Relaxed structures: I-42d ZnSnAs2(110) on P63/mmc MoS2(0001)

2 cells of ZnSnAs2(110) on 11 of MoS2(0001), with [1-10] along [5-4-10]; the film is strained by +2.8% and −3.6% in the plane and +0.8% along its normal. The learned potential PET-MAD placed the film on the substrate, for up to three pairs of terminations. DFT then relaxed up to 6 Å on each side of the interface, with the rest of the substrate held and the rest of the film rigid, and the same atoms of each slab alone.

The strained slab of I-42d ZnSnAs2(110) alone (44 As, 22 Sn and 22 Zn atoms), relaxed in r2SCAN+rVV10:
88
Lattice="-1.5874 8.2483 0 -11.1117 -2.7494 0 0 0 34.56" pbc="T T F"
As -10.676 0.378 6.576
As -5.914 5.877 6.576
As -5.104 1.903 6.663
As -11.454 4.652 6.663
Zn -9.128 -1.312 7.339
Sn -3.51 -0.065 7.275
Sn -9.859 2.685 7.275
Zn -4.366 4.187 7.339
Zn -0.636 2.889 8.807
Zn -6.986 5.639 8.807
As -7.272 -1.014 8.864
Sn -6.343 1.462 8.932
As -2.51 4.484 8.864
Sn -1.581 6.961 8.932
As -1.752 0.634 9.043
As -8.101 3.383 9.043
As -10.503 0.562 10.916
As -5.741 6.06 10.916
Sn -8.686 -1.3 11.04
Zn -3.138 0.085 11.04
Zn -9.487 2.835 11.04
Sn -3.924 4.199 11.04
As -4.914 1.752 11.119
As -11.264 4.501 11.119
As -1.716 0.385 13.011
As -8.066 3.135 13.011
Zn -6.298 1.466 13.115
Sn -0.746 2.844 13.117
Sn -7.096 5.593 13.117
Zn -1.535 6.965 13.115
As -7.324 -0.801 13.202
As -2.562 4.697 13.202
As -4.945 1.948 15.106
As -11.294 4.698 15.106
Zn -8.68 -1.284 15.191
Sn -3.125 0.096 15.191
Sn -9.475 2.846 15.191
Zn -3.918 4.215 15.191
As -10.445 0.386 15.294
As -5.683 5.885 15.294
As -7.272 -0.989 17.183
As -2.51 4.51 17.183
Sn -6.302 1.469 17.289
Zn -0.742 2.84 17.287
Zn -7.091 5.59 17.287
Sn -1.54 6.968 17.289
As -1.768 0.573 17.374
As -8.117 3.323 17.374
As -10.501 0.574 19.278
As -5.739 6.073 19.278
Sn -8.681 -1.278 19.363
Zn -3.124 0.091 19.363
Zn -9.474 2.84 19.363
Sn -3.919 4.22 19.363
As -4.889 1.761 19.466
As -11.239 4.51 19.466
As -1.716 0.385 21.355
As -8.066 3.135 21.355
As -7.324 -0.801 21.546
Zn -6.298 1.466 21.458
Sn -0.746 2.844 21.461
As -2.562 4.697 21.546
Sn -7.096 5.593 21.461
Zn -1.535 6.965 21.458
As -4.955 1.948 23.436
As -11.304 4.697 23.436
Zn -8.694 -1.289 23.504
Sn -3.128 0.1 23.528
Sn -9.477 2.849 23.528
Zn -3.932 4.21 23.504
As -10.463 0.388 23.66
As -5.701 5.887 23.66
As -7.246 -1.017 25.49
As -2.483 4.482 25.49
Sn -6.312 1.458 25.646
Sn -1.55 6.957 25.646
As -1.755 0.594 25.695
As -8.105 3.343 25.695
Zn -0.666 2.861 25.767
Zn -7.016 5.611 25.767
Sn -9.105 -1.274 27.275
Zn -3.495 -0.047 27.256
Zn -9.844 2.702 27.256
Sn -4.343 4.225 27.275
As -5.055 1.781 27.922
As -11.404 4.531 27.922
As -10.711 0.541 27.962
As -5.949 6.04 27.962
